Relaxed structures from a DFT study of these cases:
- a 2-atom Rh cluster on Si0.5Ge0.5(100)-(2×1), with one H on each dimer atom
- a single Rh adatom on Si0.5Ge0.5(100)-(2×1), with one H on each dimer atom
- a 3-atom Rh cluster on Si0.5Ge0.5(100)-(2×1), with one H on each dimer atom

They can include metastable forms and reference structures, such as a clean host or a free molecule. Learned potentials proposed many of the starting structures, and made any amorphous part.

A slab (Ge28H24RhSi28, net moment 1 μB), relaxed in r2SCAN+rVV10 with the first 32 atoms held:
81
Lattice="11.0667 0 0 0 11.0667 0 0 0 29.1" pbc="T T F"
H 3.598 0.842 2.015
H 9.121 0.841 2.006
H 4.704 1.916 2.021
H 10.257 1.954 2.036
H 0.807 3.582 2.037
H 6.372 3.599 2.017
H 1.93 4.685 2.029
H 7.483 4.721 2.046
H 9.133 6.326 2.044
H 3.584 6.371 2
H 4.724 7.488 2.036
H 10.237 7.505 2.044
H 0.831 9.102 2.049
H 6.342 9.119 2.042
H 1.928 10.234 2.017
H 7.467 10.225 2.018
Ge 2.767 0 2.959
Ge 8.3 0 2.959
Si 0 2.767 2.959
Ge 5.533 2.767 2.959
Ge 2.767 5.533 2.959
Si 8.3 5.533 2.959
Si 0 8.3 2.959
Si 5.533 8.3 2.959
Si 1.383 1.383 4.343
Ge 6.917 1.383 4.343
Si 4.15 4.15 4.343
Ge 9.683 4.15 4.343
Si 1.383 6.917 4.343
Si 6.917 6.917 4.343
Ge 4.15 9.683 4.343
Ge 9.683 9.683 4.343
Si 2.73 2.799 5.671
Si 0.051 5.507 5.7
Ge 5.527 5.54 5.729
Si 8.272 8.295 5.679
Si 5.549 11.051 5.699
Ge 11.063 0.051 5.757
Ge 8.325 2.736 5.807
Ge 2.74 8.291 5.753
Ge 4.136 1.389 6.976
Ge 9.672 6.898 6.983
Si 1.395 4.136 7.129
Si 6.93 4.173 7.074
Ge 6.888 9.643 7.136
Si 1.389 9.724 7.079
Si 9.752 1.407 7.238
Ge 4.155 6.932 7.232
Si 2.801 0.006 8.357
Ge 5.517 2.792 8.373
Si 8.255 5.587 8.359
Ge 11.042 8.327 8.364
Si 0.005 2.878 8.573
Ge 2.726 5.498 8.634
Ge 8.235 11.058 8.634
Si 5.533 8.318 8.656
Rh 10.388 0.86 9.666
Si 1.547 1.319 9.831
Si 4.1 9.803 9.841
Ge 9.62 4.321 9.855
Si 6.968 6.855 9.859
Ge 1.273 6.998 9.928
Si 9.767 9.577 9.923
Ge 6.792 1.456 9.956
Ge 4.214 4.077 9.968
Si 6.061 5.079 11.118
Ge 2.271 8.898 11.094
Si 4.984 0.474 11.158
Ge 3.259 2.192 11.223
Ge 7.792 3.339 11.153
Si 10.5 6.11 11.169
Ge 8.747 7.811 11.164
Si 0.471 10.531 11.206
H 5.362 0.035 12.533
H 5.718 5.493 12.511
H 2.666 8.562 12.543
H 8.203 2.995 12.593
H 10.847 5.689 12.558
H 8.313 8.191 12.587
H 2.842 2.574 12.65
H 0.248 10.809 12.655

A slab (Ge28H24RhSi28), relaxed in PBEsol with the first 32 atoms held:
81
Lattice="11.0667 0 0 0 11.0667 0 0 0 29.1" pbc="T T F"
H 3.598 0.842 2.015
H 9.121 0.841 2.006
H 4.704 1.916 2.021
H 10.257 1.954 2.036
H 0.807 3.582 2.037
H 6.372 3.599 2.017
H 1.93 4.685 2.029
H 7.483 4.721 2.046
H 9.133 6.326 2.044
H 3.584 6.371 2
H 4.724 7.488 2.036
H 10.237 7.505 2.044
H 0.831 9.102 2.049
H 6.342 9.119 2.042
H 1.928 10.234 2.017
H 7.467 10.225 2.018
Ge 2.767 0 2.959
Ge 8.3 0 2.959
Si 0 2.767 2.959
Ge 5.533 2.767 2.959
Ge 2.767 5.533 2.959
Si 8.3 5.533 2.959
Si 0 8.3 2.959
Si 5.533 8.3 2.959
Si 1.383 1.383 4.343
Ge 6.917 1.383 4.343
Si 4.15 4.15 4.343
Ge 9.683 4.15 4.343
Si 1.383 6.917 4.343
Si 6.917 6.917 4.343
Ge 4.15 9.683 4.343
Ge 9.683 9.683 4.343
Si 2.725 2.801 5.668
Si 0.05 5.514 5.686
Ge 5.537 5.531 5.738
Si 8.273 8.29 5.678
Si 5.538 11.059 5.694
Ge -0.001 0.049 5.765
Ge 8.354 2.723 5.839
Ge 2.739 8.292 5.767
Ge 4.126 1.39 6.979
Ge 9.67 6.888 6.981
Si 1.366 4.134 7.101
Si 6.94 4.165 7.092
Ge 6.862 9.631 7.107
Si 1.385 9.725 7.1
Ge 4.156 6.92 7.239
Si 9.754 1.364 7.275
Si 2.799 0.014 8.373
Ge 5.507 2.79 8.386
Si 8.276 5.573 8.378
Ge 11.025 8.32 8.374
Si 0.087 2.883 8.648
Ge 2.708 5.477 8.647
Si 5.539 8.312 8.675
Ge 8.18 11.004 8.664
Rh 10.339 0.826 9.588
Si 1.558 1.389 9.801
Ge 9.648 4.313 9.884
Si 7.001 6.865 9.869
Ge 1.262 6.993 9.939
Si 9.714 9.582 9.891
Si 4.096 9.802 9.851
Ge 6.771 1.445 9.968
Ge 4.211 4.076 9.99
Si 6.09 5.076 11.116
Ge 2.241 8.916 11.089
Si 0.517 10.621 11.13
Si 4.966 0.467 11.184
Ge 7.802 3.323 11.159
Si 10.506 6.109 11.206
Ge 8.783 7.816 11.207
Ge 3.258 2.184 11.261
H 5.751 5.488 12.524
H 5.349 0.019 12.568
H 8.19 2.984 12.619
H 10.869 5.689 12.604
H 8.322 8.19 12.635
H 2.605 8.612 12.565
H 0.282 10.901 12.591
H 2.832 2.565 12.698

A slab (Ge28H24RhSi28), relaxed in rev-vdW-DF2 with the first 32 atoms held:
81
Lattice="11.0667 0 0 0 11.0667 0 0 0 29.1" pbc="T T F"
H 3.598 0.842 2.015
H 9.121 0.841 2.006
H 4.704 1.916 2.021
H 10.257 1.954 2.036
H 0.807 3.582 2.037
H 6.372 3.599 2.017
H 1.93 4.685 2.029
H 7.483 4.721 2.046
H 9.133 6.326 2.044
H 3.584 6.371 2
H 4.724 7.488 2.036
H 10.237 7.505 2.044
H 0.831 9.102 2.049
H 6.342 9.119 2.042
H 1.928 10.234 2.017
H 7.467 10.225 2.018
Ge 2.767 0 2.959
Ge 8.3 0 2.959
Si 0 2.767 2.959
Ge 5.533 2.767 2.959
Ge 2.767 5.533 2.959
Si 8.3 5.533 2.959
Si 0 8.3 2.959
Si 5.533 8.3 2.959
Si 1.383 1.383 4.343
Ge 6.917 1.383 4.343
Si 4.15 4.15 4.343
Ge 9.683 4.15 4.343
Si 1.383 6.917 4.343
Si 6.917 6.917 4.343
Ge 4.15 9.683 4.343
Ge 9.683 9.683 4.343
Si 2.726 2.8 5.684
Si 0.051 5.517 5.704
Si 8.272 8.284 5.695
Si 5.535 11.061 5.713
Ge 0.003 0.05 5.794
Ge 5.543 5.526 5.757
Ge 2.735 8.292 5.788
Ge 8.354 2.724 5.865
Ge 4.125 1.392 7.021
Ge 9.671 6.888 7.022
Si 1.367 4.135 7.126
Si 6.941 4.165 7.138
Ge 6.855 9.624 7.138
Si 1.389 9.725 7.146
Si 9.758 1.367 7.324
Ge 4.159 6.919 7.277
Si 2.801 0.012 8.433
Si 8.275 5.572 8.437
Ge 11.028 8.321 8.44
Ge 5.51 2.791 8.454
Si 0.098 2.879 8.691
Ge 2.707 5.473 8.7
Si 5.538 8.31 8.734
Ge 8.187 10.999 8.71
Rh 10.357 0.817 9.701
Si 1.566 1.393 9.87
Si 6.998 6.862 9.941
Si 4.098 9.8 9.925
Ge 9.658 4.309 9.955
Ge 1.267 6.989 10.027
Si 9.711 9.581 9.97
Ge 6.78 1.436 10.051
Ge 4.209 4.081 10.081
Si 6.087 5.092 11.224
Ge 2.253 8.915 11.201
Si 4.982 0.446 11.284
Ge 7.812 3.319 11.267
Si 10.514 6.096 11.311
Ge 8.776 7.818 11.307
Si 0.508 10.625 11.263
Ge 3.255 2.174 11.369
H 5.74 5.526 12.621
H 8.217 2.973 12.729
H 10.883 5.66 12.7
H 8.296 8.208 12.731
H 2.647 8.594 12.672
H 0.274 10.904 12.723
H 5.372 11.044 12.657
H 2.805 2.559 12.804

A slab (Ge28H24Rh2Si28), relaxed in r2SCAN+rVV10 with the first 32 atoms held:
82
Lattice="11.0667 0 0 0 11.0667 0 0 0 29.1" pbc="T T F"
H 3.598 0.842 2.015
H 9.121 0.841 2.006
H 4.704 1.916 2.021
H 10.257 1.954 2.036
H 0.807 3.582 2.037
H 6.372 3.599 2.017
H 1.93 4.685 2.029
H 7.483 4.721 2.046
H 9.133 6.326 2.044
H 3.584 6.371 2
H 4.724 7.488 2.036
H 10.237 7.505 2.044
H 0.831 9.102 2.049
H 6.342 9.119 2.042
H 1.928 10.234 2.017
H 7.467 10.225 2.018
Ge 2.767 0 2.959
Ge 8.3 0 2.959
Si 0 2.767 2.959
Ge 5.533 2.767 2.959
Ge 2.767 5.533 2.959
Si 8.3 5.533 2.959
Si 0 8.3 2.959
Si 5.533 8.3 2.959
Si 1.383 1.383 4.343
Ge 6.917 1.383 4.343
Si 4.15 4.15 4.343
Ge 9.683 4.15 4.343
Si 1.383 6.917 4.343
Si 6.917 6.917 4.343
Ge 4.15 9.683 4.343
Ge 9.683 9.683 4.343
Si 5.532 0.025 5.691
Si 2.73 2.796 5.702
Si 0.042 5.517 5.729
Ge 5.561 5.48 5.693
Ge 2.697 8.308 5.714
Si 8.307 8.283 5.664
Ge 0.006 0.041 5.787
Ge 8.326 2.752 5.814
Ge 4.114 1.366 7.045
Ge 9.654 6.897 7.044
Ge 7.055 9.81 7.018
Si 6.941 4.182 7.12
Ge 4.02 6.78 7.064
Si 1.41 9.711 7.117
Si 1.35 4.11 7.162
Si 9.73 1.417 7.255
Si 5.529 8.304 8.003
Ge 5.538 2.776 8.413
Ge 11.052 8.331 8.415
Si 8.19 5.641 8.452
Si 2.864 10.962 8.457
Si 0.037 2.762 8.633
Ge 8.399 0.047 8.74
Ge 2.685 5.451 8.703
Rh 6.636 9.386 9.597
Rh 4.481 7.24 9.653
Si 1.501 1.251 9.851
Ge 9.592 4.277 9.879
Ge 6.828 1.469 10.024
Ge 4.228 4.058 10.025
Ge 1.272 6.998 10.007
Si 6.872 6.981 9.985
Si 4.22 9.64 9.986
Si 9.809 9.61 10.004
Si 0.547 10.589 11.142
Si 5.024 0.417 11.22
Ge 3.27 2.144 11.214
Ge 7.758 3.378 11.233
Si 6.029 5.14 11.219
Si 10.503 6.057 11.197
Ge 8.778 7.808 11.244
Ge 2.306 8.862 11.249
H 0.205 11.029 12.528
H 5.406 0.113 12.63
H 2.808 2.487 12.641
H 5.651 5.438 12.632
H 10.841 5.635 12.589
H 8.195 3.047 12.672
H 8.467 8.217 12.693
H 2.581 8.464 12.71

A slab (Ge28H24Rh2Si28), relaxed in r2SCAN+rVV10 with the first 32 atoms held:
82
Lattice="11.0667 0 0 0 11.0667 0 0 0 29.1" pbc="T T F"
H 3.598 0.842 2.015
H 9.121 0.841 2.006
H 4.704 1.916 2.021
H 10.257 1.954 2.036
H 0.807 3.582 2.037
H 6.372 3.599 2.017
H 1.93 4.685 2.029
H 7.483 4.721 2.046
H 9.133 6.326 2.044
H 3.584 6.371 2
H 4.724 7.488 2.036
H 10.237 7.505 2.044
H 0.831 9.102 2.049
H 6.342 9.119 2.042
H 1.928 10.234 2.017
H 7.467 10.225 2.018
Ge 2.767 0 2.959
Ge 8.3 0 2.959
Si 0 2.767 2.959
Ge 5.533 2.767 2.959
Ge 2.767 5.533 2.959
Si 8.3 5.533 2.959
Si 0 8.3 2.959
Si 5.533 8.3 2.959
Si 1.383 1.383 4.343
Ge 6.917 1.383 4.343
Si 4.15 4.15 4.343
Ge 9.683 4.15 4.343
Si 1.383 6.917 4.343
Si 6.917 6.917 4.343
Ge 4.15 9.683 4.343
Ge 9.683 9.683 4.343
Si 2.74 2.783 5.707
Si 0.025 5.536 5.721
Ge 5.563 5.498 5.699
Ge 2.731 8.288 5.724
Si 8.298 8.286 5.663
Si 5.521 11.065 5.699
Ge 0.001 0.047 5.765
Ge 8.333 2.756 5.811
Ge 4.096 1.326 7.075
Si 1.329 4.117 7.124
Si 6.935 4.182 7.113
Ge 4.143 6.876 7.104
Ge 9.652 6.914 7.062
Si 1.379 9.688 7.069
Ge 6.979 9.726 7.053
Si 9.738 1.415 7.236
Ge 5.547 2.749 8.394
Ge 0.018 8.325 8.433
Si 5.666 8.262 8.373
Si 8.19 5.638 8.458
Si 2.726 10.963 8.461
Ge 8.341 0.001 8.593
Si 0.025 2.797 8.604
Ge 2.731 5.371 8.621
Rh 4.021 7.161 9.608
Si 1.411 1.277 9.853
Ge 6.872 1.418 9.943
Ge 9.627 4.302 9.877
Si 9.708 9.608 9.902
Ge 4.224 3.964 10.03
Si 6.876 6.876 10.097
Ge 1.38 7.101 10.066
Si 3.728 9.491 10.072
Rh 5.924 9.124 10.431
Si 5.178 0.283 11.203
Ge 3.323 1.965 11.166
Ge 7.829 3.287 11.199
Si 6.052 4.976 11.226
Si 10.588 6.072 11.185
Ge 8.832 7.79 11.223
Si 0.213 10.785 11.153
Ge 1.894 9.105 11.502
H 10.753 0.286 12.429
H 2.943 2.262 12.629
H 8.27 2.899 12.62
H 5.684 5.315 12.632
H 10.874 5.636 12.584
H 5.5 0.291 12.668
H 8.537 8.227 12.67
H 2.224 8.687 12.939

A slab (Ge28H24Rh2Si28), relaxed in PBEsol with the first 32 atoms held:
82
Lattice="11.0667 0 0 0 11.0667 0 0 0 29.1" pbc="T T F"
H 3.598 0.842 2.015
H 9.121 0.841 2.006
H 4.704 1.916 2.021
H 10.257 1.954 2.036
H 0.807 3.582 2.037
H 6.372 3.599 2.017
H 1.93 4.685 2.029
H 7.483 4.721 2.046
H 9.133 6.326 2.044
H 3.584 6.371 2
H 4.724 7.488 2.036
H 10.237 7.505 2.044
H 0.831 9.102 2.049
H 6.342 9.119 2.042
H 1.928 10.234 2.017
H 7.467 10.225 2.018
Ge 2.767 0 2.959
Ge 8.3 0 2.959
Si 0 2.767 2.959
Ge 5.533 2.767 2.959
Ge 2.767 5.533 2.959
Si 8.3 5.533 2.959
Si 0 8.3 2.959
Si 5.533 8.3 2.959
Si 1.383 1.383 4.343
Ge 6.917 1.383 4.343
Si 4.15 4.15 4.343
Ge 9.683 4.15 4.343
Si 1.383 6.917 4.343
Si 6.917 6.917 4.343
Ge 4.15 9.683 4.343
Ge 9.683 9.683 4.343
Si 2.741 2.781 5.705
Si 0.025 5.538 5.719
Ge 5.565 5.496 5.701
Ge 2.727 8.288 5.725
Si 8.301 8.281 5.662
Si 5.52 11.066 5.699
Ge 0 0.049 5.767
Ge 8.333 2.756 5.817
Ge 6.986 9.73 7.048
Ge 4.092 1.322 7.079
Si 1.325 4.113 7.115
Si 6.935 4.183 7.121
Ge 4.135 6.868 7.105
Ge 9.652 6.911 7.069
Si 1.376 9.688 7.07
Si 9.741 1.416 7.242
Ge 5.547 2.746 8.402
Ge 0.028 8.32 8.445
Si 5.666 8.261 8.357
Si 8.176 5.648 8.469
Si 2.73 10.949 8.467
Ge 8.344 0 8.599
Si 0.028 2.8 8.604
Ge 2.725 5.352 8.627
Rh 4.041 7.125 9.606
Si 1.41 1.27 9.846
Ge 9.628 4.312 9.875
Si 9.705 9.603 9.906
Ge 6.872 1.411 9.956
Ge 4.215 3.95 10.044
Si 6.844 6.879 10.095
Ge 1.415 7.11 10.078
Si 3.722 9.457 10.068
Rh 5.925 9.119 10.424
Si 5.181 0.25 11.199
Ge 3.329 1.925 11.164
Ge 7.827 3.297 11.202
Si 6.043 4.976 11.224
Si 10.587 6.091 11.177
Ge 8.812 7.792 11.22
Si 0.205 10.793 11.151
Ge 1.889 9.127 11.517
H 10.746 0.303 12.437
H 2.947 2.212 12.641
H 8.264 2.917 12.639
H 5.682 5.317 12.644
H 10.854 5.649 12.592
H 5.483 0.276 12.681
H 8.532 8.223 12.683
H 2.221 8.711 12.967

A slab (Ge28H24Rh2Si28), relaxed in rev-vdW-DF2 with the first 32 atoms held:
82
Lattice="11.0667 0 0 0 11.0667 0 0 0 29.1" pbc="T T F"
H 3.598 0.842 2.015
H 9.121 0.841 2.006
H 4.704 1.916 2.021
H 10.257 1.954 2.036
H 0.807 3.582 2.037
H 6.372 3.599 2.017
H 1.93 4.685 2.029
H 7.483 4.721 2.046
H 9.133 6.326 2.044
H 3.584 6.371 2
H 4.724 7.488 2.036
H 10.237 7.505 2.044
H 0.831 9.102 2.049
H 6.342 9.119 2.042
H 1.928 10.234 2.017
H 7.467 10.225 2.018
Ge 2.767 0 2.959
Ge 8.3 0 2.959
Si 0 2.767 2.959
Ge 5.533 2.767 2.959
Ge 2.767 5.533 2.959
Si 8.3 5.533 2.959
Si 0 8.3 2.959
Si 5.533 8.3 2.959
Si 1.383 1.383 4.343
Ge 6.917 1.383 4.343
Si 4.15 4.15 4.343
Ge 9.683 4.15 4.343
Si 1.383 6.917 4.343
Si 6.917 6.917 4.343
Ge 4.15 9.683 4.343
Ge 9.683 9.683 4.343
Si 5.517 -0.001 5.721
Si 2.741 2.78 5.718
Si 0.028 5.541 5.736
Ge 5.572 5.492 5.721
Ge 2.724 8.29 5.749
Si 8.299 8.277 5.68
Ge 0.003 0.05 5.791
Ge 8.332 2.758 5.843
Ge 4.091 1.325 7.12
Si 1.321 4.108 7.137
Ge 4.14 6.868 7.141
Ge 9.654 6.912 7.108
Si 1.375 9.69 7.117
Ge 6.974 9.719 7.085
Si 6.937 4.183 7.17
Si 9.738 1.414 7.28
Si 5.664 8.258 8.434
Ge 5.548 2.748 8.471
Si 8.187 5.641 8.526
Ge 0.026 8.325 8.512
Si 2.721 10.955 8.525
Si 0.03 2.8 8.643
Ge 8.337 11.059 8.65
Ge 2.729 5.338 8.665
Rh 3.991 7.142 9.67
Si 1.403 1.285 9.911
Ge 6.872 1.4 10.042
Ge 9.644 4.306 9.951
Si 9.7 9.611 9.984
Ge 4.222 3.965 10.135
Si 6.871 6.873 10.173
Ge 1.417 7.129 10.179
Si 3.69 9.473 10.158
Rh 5.9 9.11 10.522
Si 0.17 10.839 11.237
Si 5.174 0.258 11.317
Ge 3.308 1.948 11.272
Ge 7.845 3.284 11.31
Si 6.057 4.987 11.332
Si 10.607 6.074 11.287
Ge 8.824 7.794 11.327
Ge 1.861 9.168 11.639
H 10.675 0.388 12.487
H 2.897 2.242 12.747
H 8.302 2.891 12.745
H 5.685 5.346 12.743
H 10.883 5.614 12.693
H 5.494 0.273 12.791
H 8.518 8.241 12.787
H 2.21 8.758 13.092

A slab (Ge28H24Rh3Si28, net moment 1 μB), relaxed in r2SCAN+rVV10 with the first 32 atoms held:
83
Lattice="11.0667 0 0 0 11.0667 0 0 0 29.1" pbc="T T F"
H 3.598 0.842 2.015
H 9.121 0.841 2.006
H 4.704 1.916 2.021
H 10.257 1.954 2.036
H 0.807 3.582 2.037
H 6.372 3.599 2.017
H 1.93 4.685 2.029
H 7.483 4.721 2.046
H 9.133 6.326 2.044
H 3.584 6.371 2
H 4.724 7.488 2.036
H 10.237 7.505 2.044
H 0.831 9.102 2.049
H 6.342 9.119 2.042
H 1.928 10.234 2.017
H 7.467 10.225 2.018
Ge 2.767 0 2.959
Ge 8.3 0 2.959
Si 0 2.767 2.959
Ge 5.533 2.767 2.959
Ge 2.767 5.533 2.959
Si 8.3 5.533 2.959
Si 0 8.3 2.959
Si 5.533 8.3 2.959
Si 1.383 1.383 4.343
Ge 6.917 1.383 4.343
Si 4.15 4.15 4.343
Ge 9.683 4.15 4.343
Si 1.383 6.917 4.343
Si 6.917 6.917 4.343
Ge 4.15 9.683 4.343
Ge 9.683 9.683 4.343
Si 2.736 2.783 5.689
Si 0.065 5.515 5.701
Ge 5.536 5.526 5.728
Si 8.238 8.326 5.671
Si 5.553 11.045 5.716
Ge 0.023 0.037 5.782
Ge 8.304 2.747 5.769
Ge 2.761 8.279 5.763
Ge 9.576 6.846 6.934
Ge 4.139 1.364 7.021
Si 1.374 4.12 7.126
Si 6.904 4.133 7.08
Si 1.43 9.703 7.109
Si 9.67 1.393 7.175
Ge 4.171 6.917 7.226
Ge 6.923 9.691 7.169
Ge 10.986 8.229 8.291
Ge 5.515 2.757 8.432
Si 8.257 5.511 8.36
Si 2.819 0.056 8.491
Si 10.991 2.814 8.489
Ge 8.357 0.006 8.642
Ge 2.744 5.473 8.612
Si 5.597 8.281 8.609
Si 1.153 1.225 9.669
Rh 1.05 9.809 9.668
Ge 9.652 4.279 9.848
Si 7.029 6.843 9.815
Ge 1.314 6.967 9.93
Ge 6.89 1.456 9.955
Ge 4.238 4.103 10.007
Si 9.729 9.787 10.13
Si 4.626 9.444 10.41
Rh 3.081 0.154 10.79
Si 6.105 5.118 11.109
Si 10.525 6.091 11.143
Ge 8.795 7.807 11.114
Ge 7.818 3.36 11.165
Ge 2.581 8.638 11.262
Si 5.373 0.317 11.38
Ge 3.336 2.449 11.585
Si 0.163 10.85 11.621
Rh 1.019 1.973 11.769
H 1.789 3.474 11.999
H 5.764 5.549 12.497
H 10.86 5.67 12.534
H 8.312 8.075 12.55
H 8.242 3.021 12.604
H 5.812 0.318 12.804
H 2.311 8.453 12.759
H 0.172 10.024 12.88

A slab (Ge28H24Rh3Si28, net moment 1 μB), relaxed in r2SCAN+rVV10 with the first 32 atoms held:
83
Lattice="11.0667 0 0 0 11.0667 0 0 0 29.1" pbc="T T F"
H 3.598 0.842 2.015
H 9.121 0.841 2.006
H 4.704 1.916 2.021
H 10.257 1.954 2.036
H 0.807 3.582 2.037
H 6.372 3.599 2.017
H 1.93 4.685 2.029
H 7.483 4.721 2.046
H 9.133 6.326 2.044
H 3.584 6.371 2
H 4.724 7.488 2.036
H 10.237 7.505 2.044
H 0.831 9.102 2.049
H 6.342 9.119 2.042
H 1.928 10.234 2.017
H 7.467 10.225 2.018
Ge 2.767 0 2.959
Ge 8.3 0 2.959
Si 0 2.767 2.959
Ge 5.533 2.767 2.959
Ge 2.767 5.533 2.959
Si 8.3 5.533 2.959
Si 0 8.3 2.959
Si 5.533 8.3 2.959
Si 1.383 1.383 4.343
Ge 6.917 1.383 4.343
Si 4.15 4.15 4.343
Ge 9.683 4.15 4.343
Si 1.383 6.917 4.343
Si 6.917 6.917 4.343
Ge 4.15 9.683 4.343
Ge 9.683 9.683 4.343
Si 2.732 2.785 5.684
Si 0.065 5.512 5.696
Ge 5.536 5.527 5.727
Si 8.235 8.33 5.669
Si 5.556 11.046 5.711
Ge 0.02 0.037 5.781
Ge 8.305 2.744 5.769
Ge 2.762 8.279 5.757
Ge 9.573 6.844 6.928
Ge 4.133 1.357 7.014
Si 1.372 4.12 7.125
Si 6.899 4.13 7.08
Si 1.423 9.693 7.107
Si 9.673 1.393 7.178
Ge 4.163 6.913 7.222
Ge 6.924 9.695 7.169
Ge 10.986 8.222 8.285
Ge 5.507 2.75 8.42
Si 8.255 5.51 8.356
Si 2.826 0.033 8.484
Si 10.996 2.816 8.492
Ge 8.359 0.005 8.642
Ge 2.737 5.474 8.61
Si 5.586 8.285 8.597
Si 1.165 1.223 9.664
Rh 1.029 9.807 9.674
Ge 9.647 4.279 9.849
Si 7.027 6.846 9.807
Ge 6.882 1.459 9.942
Ge 1.307 6.969 9.925
Ge 4.232 4.092 9.991
Si 9.722 9.801 10.152
Si 4.609 9.446 10.383
Rh 3.068 0.147 10.79
Si 6.098 5.116 11.097
Si 10.519 6.095 11.14
Ge 8.793 7.807 11.118
Ge 7.807 3.361 11.158
Ge 2.572 8.632 11.246
Si 5.366 0.315 11.359
Ge 3.322 2.453 11.571
Si 0.156 10.89 11.613
Rh 1.009 2.019 11.745
H 1.757 3.517 12.043
H 5.755 5.542 12.486
H 10.855 5.684 12.533
H 8.221 3.018 12.599
H 8.302 8.059 12.553
H 2.312 8.452 12.744
H 5.807 0.299 12.78
H 0.195 10.094 12.888

A slab (Ge28H24Rh3Si28, net moment 1 μB), relaxed in r2SCAN+rVV10 with the first 32 atoms held:
83
Lattice="11.0667 0 0 0 11.0667 0 0 0 29.1" pbc="T T F"
H 3.598 0.842 2.015
H 9.121 0.841 2.006
H 4.704 1.916 2.021
H 10.257 1.954 2.036
H 0.807 3.582 2.037
H 6.372 3.599 2.017
H 1.93 4.685 2.029
H 7.483 4.721 2.046
H 9.133 6.326 2.044
H 3.584 6.371 2
H 4.724 7.488 2.036
H 10.237 7.505 2.044
H 0.831 9.102 2.049
H 6.342 9.119 2.042
H 1.928 10.234 2.017
H 7.467 10.225 2.018
Ge 2.767 0 2.959
Ge 8.3 0 2.959
Si 0 2.767 2.959
Ge 5.533 2.767 2.959
Ge 2.767 5.533 2.959
Si 8.3 5.533 2.959
Si 0 8.3 2.959
Si 5.533 8.3 2.959
Si 1.383 1.383 4.343
Ge 6.917 1.383 4.343
Si 4.15 4.15 4.343
Ge 9.683 4.15 4.343
Si 1.383 6.917 4.343
Si 6.917 6.917 4.343
Ge 4.15 9.683 4.343
Ge 9.683 9.683 4.343
Si 2.729 2.807 5.661
Si 0.051 5.493 5.734
Ge 5.536 5.531 5.72
Ge 2.732 8.294 5.726
Si 8.268 8.297 5.695
Si 5.543 11.065 5.699
Ge 11.061 0.059 5.756
Ge 8.32 2.744 5.807
Ge 4.135 1.405 6.978
Ge 9.654 6.885 7.008
Si 1.453 4.151 7.139
Si 6.927 4.178 7.083
Si 1.363 9.69 7.054
Ge 6.87 9.664 7.146
Si 9.738 1.405 7.245
Ge 4.227 7.015 7.183
Si 2.833 10.987 8.292
Ge 5.501 2.823 8.391
Si 8.19 5.622 8.391
Ge 10.993 8.349 8.381
Ge 2.721 5.714 8.551
Ge 8.173 0.012 8.667
Si 10.834 2.949 8.651
Si 5.529 8.365 8.698
Rh 1.825 3.558 9.455
Si 1.507 1.3 9.55
Rh 10.301 0.869 9.652
Ge 4.244 4.23 9.92
Si 6.941 6.9 9.905
Si 9.691 9.586 9.921
Si 4.044 9.802 9.888
Ge 6.737 1.498 10.001
Ge 9.457 4.355 9.957
Ge 1.23 7.046 9.958
Si 4.886 0.536 11.14
Si 5.994 5.173 11.206
Si 10.479 6.104 11.198
Ge 8.746 7.822 11.209
Ge 2.205 8.916 11.169
Si 0.414 10.566 11.212
Ge 3.281 2.357 11.329
Ge 7.655 3.389 11.265
Rh 1.054 1.621 11.773
H 5.216 0.131 12.539
H 5.566 5.621 12.563
H 10.857 5.692 12.581
H 8.304 8.231 12.621
H 2.633 8.571 12.605
H 0.282 0.239 12.665
H 8.088 3.03 12.695
H 2.251 1.914 12.884

A slab (Ge28H24Rh3Si28, net moment 1 μB), relaxed in PBEsol with the first 32 atoms held:
83
Lattice="11.0667 0 0 0 11.0667 0 0 0 29.1" pbc="T T F"
H 3.598 0.842 2.015
H 9.121 0.841 2.006
H 4.704 1.916 2.021
H 10.257 1.954 2.036
H 0.807 3.582 2.037
H 6.372 3.599 2.017
H 1.93 4.685 2.029
H 7.483 4.721 2.046
H 9.133 6.326 2.044
H 3.584 6.371 2
H 4.724 7.488 2.036
H 10.237 7.505 2.044
H 0.831 9.102 2.049
H 6.342 9.119 2.042
H 1.928 10.234 2.017
H 7.467 10.225 2.018
Ge 2.767 0 2.959
Ge 8.3 0 2.959
Si 0 2.767 2.959
Ge 5.533 2.767 2.959
Ge 2.767 5.533 2.959
Si 8.3 5.533 2.959
Si 0 8.3 2.959
Si 5.533 8.3 2.959
Si 1.383 1.383 4.343
Ge 6.917 1.383 4.343
Si 4.15 4.15 4.343
Ge 9.683 4.15 4.343
Si 1.383 6.917 4.343
Si 6.917 6.917 4.343
Ge 4.15 9.683 4.343
Ge 9.683 9.683 4.343
Si 2.73 2.787 5.681
Si 0.072 5.506 5.693
Ge 5.537 5.528 5.729
Si 8.229 8.333 5.666
Si 5.56 11.044 5.709
Ge 0.021 0.038 5.788
Ge 8.305 2.744 5.774
Ge 2.756 8.281 5.759
Ge 9.552 6.819 6.907
Ge 4.13 1.352 7.005
Si 1.374 4.117 7.124
Si 6.899 4.131 7.086
Si 1.413 9.684 7.115
Si 9.669 1.393 7.187
Ge 4.162 6.916 7.225
Ge 6.929 9.701 7.177
Ge 10.944 8.213 8.276
Ge 5.504 2.747 8.418
Si 8.25 5.506 8.371
Si 10.994 2.818 8.491
Si 2.868 11.051 8.475
Ge 2.731 5.48 8.61
Si 5.584 8.294 8.599
Ge 8.37 0 8.665
Si 1.171 1.198 9.615
Rh 1.035 9.778 9.65
Si 7.029 6.863 9.811
Ge 9.657 4.279 9.861
Ge 1.299 6.983 9.915
Ge 6.878 1.465 9.953
Ge 4.238 4.103 9.986
Si 9.754 9.803 10.168
Si 4.601 9.477 10.374
Rh 3.035 0.144 10.79
Si 6.107 5.125 11.09
Si 10.522 6.103 11.141
Ge 8.803 7.813 11.121
Ge 7.806 3.372 11.161
Ge 2.566 8.642 11.252
Si 5.322 0.37 11.37
Ge 3.322 2.45 11.551
Si 0.236 10.884 11.614
Rh 1.019 2.037 11.691
H 1.671 3.57 11.957
H 5.757 5.544 12.492
H 10.865 5.691 12.545
H 8.206 3.035 12.618
H 8.307 8.057 12.568
H 5.763 0.33 12.804
H 2.273 8.45 12.756
H 0.269 10.062 12.887
